Relaxed structures from a DFT study of Tc on Si's site in Si (Fd-3m)

They can include metastable forms, forms that only their symmetry keeps from distorting, and reference structures, such as a clean host or a free molecule. Many lattices were held, and may come from another functional. Learned potentials proposed many of the starting structures, and made any amorphous part.

A supercell with the defect (215 Si and 1 Tc atoms, charge -1), relaxed in r2SCAN:
216
Lattice="16.3327 0 0 0 0 16.3327 0 -16.3327 0" pbc="T T T"
Si 0.679 -15.654 0.678
Si 6.126 -15.653 0.682
Si 11.569 -15.652 0.68
Si 3.401 -12.932 0.679
Si 8.847 -12.931 0.68
Si 14.29 -12.931 0.68
Si 0.68 -10.207 0.682
Si 6.124 -10.209 0.68
Si 11.569 -10.209 0.68
Si 3.402 -7.486 0.68
Si 8.847 -7.486 0.68
Si 14.291 -7.487 0.682
Si 0.68 -4.764 0.68
Si 6.124 -4.763 0.68
Si 11.57 -4.762 0.679
Si 3.402 -2.043 0.68
Si 8.845 -2.041 0.682
Si 14.292 -2.04 0.678
Si 4.763 -14.291 2.041
Si 10.209 -14.292 2.041
Si 15.652 -14.292 2.041
Si 2.041 -11.57 2.041
Si 7.486 -11.569 2.042
Si 12.931 -11.569 2.042
Si 4.763 -8.847 2.041
Si 10.209 -8.847 2.041
Si 15.652 -8.846 2.041
Si 2.041 -6.124 2.041
Si 7.486 -6.124 2.041
Si 12.931 -6.124 2.041
Si 4.763 -3.402 2.042
Si 10.209 -3.402 2.041
Si 15.652 -3.402 2.041
Si 2.041 -0.68 2.041
Si 7.486 -0.681 2.041
Si 12.931 -0.68 2.041
Si 3.402 -15.652 3.403
Si 8.845 -15.653 3.402
Si 14.292 -15.654 3.405
Si 0.68 -12.931 3.404
Si 6.124 -12.931 3.404
Si 11.57 -12.932 3.405
Si 3.402 -10.209 3.404
Si 8.847 -10.209 3.404
Si 14.291 -10.207 3.401
Si 0.68 -7.488 3.402
Si 6.124 -7.486 3.404
Si 11.569 -7.486 3.403
Si 3.401 -4.762 3.405
Si 8.847 -4.763 3.403
Si 14.29 -4.764 3.403
Si 0.679 -2.041 3.405
Si 6.126 -2.041 3.402
Si 11.569 -2.043 3.403
Si 2.038 -14.294 4.766
Si 7.486 -14.292 4.764
Si 12.931 -14.292 4.767
Si 4.762 -11.571 4.765
Si 10.209 -11.57 4.765
Si 15.651 -11.566 4.76
Si 2.041 -8.847 4.764
Si 7.486 -8.847 4.764
Si 12.931 -8.847 4.764
Si 4.763 -6.124 4.765
Si 10.21 -6.123 4.765
Si 15.652 -6.127 4.761
Si 2.041 -3.401 4.767
Si 7.486 -3.402 4.764
Si 12.933 -3.399 4.766
Si 4.767 -0.681 4.76
Si 10.206 -0.68 4.761
Si 15.652 -0.68 4.769
Si 0.68 -15.652 6.131
Si 6.124 -15.652 6.125
Si 11.567 -15.658 6.124
Si 3.4 -12.933 6.127
Si 8.848 -12.932 6.127
Si 14.296 -12.928 6.122
Si 0.681 -10.209 6.125
Si 6.124 -10.209 6.126
Si 11.57 -10.21 6.127
Si 3.401 -7.485 6.127
Si 8.847 -7.485 6.125
Si 14.29 -7.485 6.126
Si 0.675 -4.766 6.123
Si 6.123 -4.763 6.127
Si 11.571 -4.762 6.127
Si 3.405 -2.036 6.122
Si 8.847 -2.043 6.126
Si 14.29 -2.042 6.13
Si 4.761 -14.294 7.489
Si 10.211 -14.292 7.487
Si 15.648 -14.291 7.486
Si 2.038 -11.571 7.489
Si 7.486 -11.57 7.486
Si 12.931 -11.572 7.487
Si 4.763 -8.847 7.486
Si 10.209 -8.847 7.486
Si 15.652 -8.846 7.486
Si 2.041 -6.121 7.487
Si 7.486 -6.124 7.486
Si 12.933 -6.122 7.489
Si 4.76 -3.401 7.487
Si 10.211 -3.399 7.489
Si 15.655 -3.399 7.488
Si 2.041 -0.685 7.486
Si 7.486 -0.681 7.486
Si 12.933 -0.677 7.488
Si 3.397 -15.652 8.847
Si 8.849 -15.654 8.849
Si 0.68 -12.936 8.847
Si 6.124 -12.931 8.847
Si 3.402 -10.209 8.847
Si 8.845 -10.207 8.847
Si 14.292 -10.211 8.848
Si 0.679 -7.483 8.848
Si 6.126 -7.488 8.847
Si 11.569 -7.485 8.847
Si 8.847 -4.764 8.847
Si 14.29 -4.757 8.847
Si 6.122 -2.041 8.849
Si 11.575 -2.043 8.847
Si 14.308 -15.666 8.861
Si 11.567 -12.929 8.852
Si 3.404 -4.766 8.852
Si 0.666 -2.024 8.861
Si 2.041 -14.291 10.212
Si 7.486 -14.292 10.208
Si 12.934 -14.293 10.205
Si 4.767 -11.566 10.209
Si 10.206 -11.566 10.208
Si 15.652 -11.575 10.208
Si 2.041 -8.846 10.208
Si 7.486 -8.846 10.208
Si 12.931 -8.846 10.208
Si 4.766 -6.127 10.208
Si 10.205 -6.127 10.209
Si 15.652 -6.118 10.207
Si 2.04 -3.399 10.205
Si 7.486 -3.402 10.208
Si 12.932 -3.401 10.213
Si 4.758 -0.68 10.208
Si 10.215 -0.68 10.208
Tc 15.652 -0.681 10.208
Si 0.666 -15.666 11.552
Si 6.122 -15.654 11.568
Si 11.575 -15.653 11.57
Si 3.405 -12.928 11.564
Si 8.847 -12.931 11.57
Si 14.29 -12.936 11.57
Si 0.679 -10.211 11.568
Si 6.126 -10.207 11.569
Si 11.569 -10.209 11.57
Si 3.402 -7.485 11.57
Si 8.845 -7.487 11.569
Si 14.292 -7.483 11.568
Si 0.68 -4.757 11.57
Si 6.124 -4.764 11.57
Si 11.567 -4.766 11.564
Si 3.397 -2.042 11.57
Si 8.849 -2.04 11.568
Si 14.304 -2.028 11.555
Si 4.76 -14.292 12.929
Si 10.211 -14.295 12.927
Si 15.655 -14.293 12.926
Si 2.041 -11.572 12.929
Si 7.486 -11.569 12.929
Si 12.933 -11.572 12.927
Si 4.763 -8.847 12.929
Si 10.209 -8.846 12.929
Si 15.652 -8.846 12.929
Si 2.038 -6.122 12.927
Si 7.486 -6.124 12.929
Si 12.931 -6.121 12.929
Si 4.761 -3.399 12.927
Si 10.212 -3.401 12.929
Si 15.647 -3.401 12.928
Si 2.039 -0.677 12.927
Si 7.486 -0.68 12.929
Si 12.932 -0.686 12.928
Si 3.404 -15.658 14.293
Si 8.847 -15.652 14.291
Si 14.29 -15.653 14.285
Si 0.675 -12.929 14.293
Si 6.123 -12.932 14.29
Si 11.571 -12.933 14.289
Si 3.401 -10.21 14.29
Si 8.847 -10.209 14.291
Si 14.29 -10.209 14.291
Si 0.68 -7.485 14.291
Si 6.124 -7.485 14.291
Si 11.57 -7.484 14.29
Si 3.4 -4.762 14.289
Si 8.848 -4.762 14.29
Si 14.296 -4.766 14.293
Si 0.68 -2.043 14.285
Si 6.124 -2.043 14.291
Si 11.567 -2.037 14.294
Si 2.041 -14.292 15.649
Si 12.933 -14.295 15.649
Si 2.038 -3.399 15.649
Si 12.931 -3.401 15.648
Si 15.652 -0.68 15.645
Si 7.486 -14.291 15.651
Si 4.763 -11.57 15.651
Si 10.21 -11.57 15.65
Si 15.652 -11.566 15.654
Si 2.041 -8.847 15.651
Si 7.486 -8.847 15.651
Si 12.931 -8.846 15.651
Si 4.762 -6.123 15.65
Si 10.209 -6.124 15.651
Si 15.651 -6.127 15.655
Si 7.486 -3.402 15.651
Si 4.766 -0.68 15.654
Si 10.205 -0.682 15.655
